Relaxed structures: Cu3Al with Au on 7 of 18 Cu sites and Zn on 3 of 6 Al sites

The cell and atoms relaxed within their starting symmetry. The learned potential PET-MAD chose the sites of any additives.

The crystal (Al3Au7Cu11Zn3), relaxed in r2SCAN:
24
Lattice="6.3891 0.0468 -0.0498 2.9946 6.3104 0.034 0.4346 1.3831 8.2694" pbc="T T T"
Au 5.806 1.547 0.259
Cu 6.74 6.094 0.51
Zn 4.129 5.785 0.946
Au 2.049 3.998 1.252
Cu 5.751 3.848 1.548
Al 3.771 2.076 1.849
Cu 1.142 1.759 2.322
Cu 8.531 6.384 2.562
Au 5.854 6.117 2.989
Cu 3.788 4.41 3.21
Al 7.515 4.15 3.654
Au 5.472 2.454 3.883
Cu 2.795 2.145 4.285
Zn 3.807 6.719 4.582
Cu 7.53 6.451 4.973
Cu 5.533 4.758 5.331
Au 2.856 4.394 5.699
Cu 7.183 2.827 5.927
Al 4.557 2.552 6.405
Au 5.583 7.131 6.666
Au 9.165 6.882 7.033
Zn 7.165 5.097 7.346
Cu 4.54 4.836 7.794
Cu 2.546 3.09 8.088
